Relaxed structures from a DFT study of Si on Ga's site in free-standing monolayer GaSe

They can include metastable forms and reference structures, such as a clean host or a free molecule. Learned potentials proposed many of the starting structures, and made any amorphous part.

A slab (Ga71Se72Si, charge -1), relaxed in rev-vdW-DF2:
144
Lattice="22.7553 0 0 -11.3777 19.7067 0 0 0 21" pbc="T T F"
Se 0.005 2.193 8.043
Se 18.947 2.164 8.048
Se 11.348 15.327 8.046
Se -9.476 18.615 8.043
Se 9.403 18.567 8.036
Se 3.8 2.194 8.101
Se 7.586 2.187 8.092
Se 11.377 2.19 8.069
Se 15.166 2.184 8.062
Se -1.891 5.484 8.06
Se 1.903 5.469 8.06
Se 5.687 5.475 8.091
Se 9.482 5.474 8.075
Se 13.277 5.474 8.068
Se 17.071 5.471 8.066
Se -3.794 8.757 8.07
Se -0.002 8.752 8.078
Se 3.79 8.751 8.079
Se 7.585 8.757 8.067
Se 11.38 8.76 8.066
Se 15.172 8.76 8.068
Se -5.691 12.042 8.07
Se -1.901 12.04 8.066
Se 1.887 12.037 8.069
Se 5.676 12.034 8.058
Se 9.475 12.042 8.06
Se 13.274 12.048 8.065
Se -7.573 15.327 8.059
Se -3.799 15.329 8.079
Se -0.01 15.324 8.07
Se 3.779 15.32 8.069
Se 7.563 15.314 8.061
Se -5.69 18.621 8.061
Se -1.904 18.614 8.081
Se 1.882 18.606 8.06
Se 5.665 18.601 8.063
Ga 13.279 3.28 9.244
Ga 17.075 3.271 9.237
Ga 20.859 3.266 9.193
Ga 0.023 6.548 9.248
Ga -3.783 6.562 9.245
Ga 11.381 6.571 9.246
Ga 15.178 6.567 9.243
Ga -5.687 9.855 9.248
Ga -1.897 9.851 9.247
Ga 5.685 9.853 9.245
Ga 9.48 9.86 9.241
Ga 13.276 9.861 9.242
Ga -3.795 13.138 9.247
Ga -0.007 13.134 9.246
Ga 3.786 13.132 9.244
Ga 7.57 13.134 9.241
Ga -7.586 13.15 9.244
Ga 11.37 13.152 9.234
Ga 1.888 16.42 9.246
Ga 13.257 16.432 9.191
Ga -5.695 16.453 9.249
Ga 11.272 19.646 9.235
Ga -0.002 19.704 9.247
Ga 3.782 19.696 9.243
Ga 3.75 0.014 9.291
Ga 1.887 3.24 9.29
Ga 5.69 3.285 9.274
Ga 9.484 3.283 9.255
Ga 3.771 6.556 9.26
Ga 7.585 6.572 9.254
Ga 1.893 9.848 9.25
Ga -1.902 16.423 9.252
Ga 5.68 16.417 9.255
Ga 9.451 16.404 9.286
Ga -3.815 19.694 9.262
Ga 7.554 19.69 9.288
Si 1.102 0.636 11.174
Ga 20.852 3.244 11.645
Ga 13.235 16.437 11.643
Ga 3.876 0.01 11.739
Ga 5.714 3.299 11.73
Ga 9.497 3.286 11.712
Ga 13.289 3.28 11.701
Ga 17.088 3.261 11.695
Ga 1.946 3.352 11.739
Ga -3.775 6.551 11.703
Ga 0.021 6.558 11.712
Ga 3.788 6.583 11.723
Ga 7.594 6.582 11.71
Ga 11.387 6.575 11.703
Ga 15.183 6.566 11.701
Ga -5.686 9.855 11.706
Ga -1.899 9.853 11.703
Ga 1.894 9.851 11.708
Ga 5.692 9.865 11.701
Ga 9.485 9.869 11.698
Ga 13.278 9.866 11.7
Ga -3.794 13.136 11.703
Ga -0.006 13.134 11.705
Ga 3.788 13.135 11.703
Ga -7.592 13.162 11.703
Ga 7.573 13.153 11.697
Ga 11.368 13.169 11.692
Ga -5.688 16.446 11.712
Ga -1.899 16.421 11.709
Ga 1.892 16.42 11.704
Ga 5.691 16.424 11.716
Ga 9.458 16.529 11.747
Ga 7.666 19.633 11.749
Ga -3.783 19.696 11.725
Ga 0.012 19.704 11.703
Ga 3.8 19.688 11.7
Se 0.021 2.106 12.76
Se -9.543 18.672 12.759
Se 3.836 2.215 12.918
Se 7.613 2.191 12.896
Se 11.394 2.19 12.884
Se 15.179 2.182 12.871
Se 18.975 2.174 12.865
Se -1.877 5.434 12.861
Se 5.704 5.498 12.895
Se 9.494 5.482 12.885
Se 13.283 5.475 12.877
Se 17.075 5.462 12.872
Se -3.79 8.749 12.88
Se -0.009 8.759 12.88
Se 3.802 8.779 12.886
Se 7.593 8.773 12.882
Se 11.382 8.767 12.876
Se 15.171 8.759 12.878
Se -5.696 12.05 12.88
Se -1.902 12.04 12.885
Se 1.889 12.041 12.882
Se 5.684 12.043 12.881
Se 9.479 12.055 12.869
Se 13.267 12.057 12.87
Se -3.797 15.319 12.88
Se -0.005 15.321 12.883
Se 3.78 15.32 12.879
Se 7.572 15.311 12.88
Se 11.37 15.346 12.862
Se -7.611 15.364 12.861
Se -1.874 18.61 12.888
Se 1.894 18.607 12.883
Se 5.669 18.608 12.881
Se 9.51 18.628 12.875
Se 1.912 5.551 12.963
Se -5.614 18.587 12.964
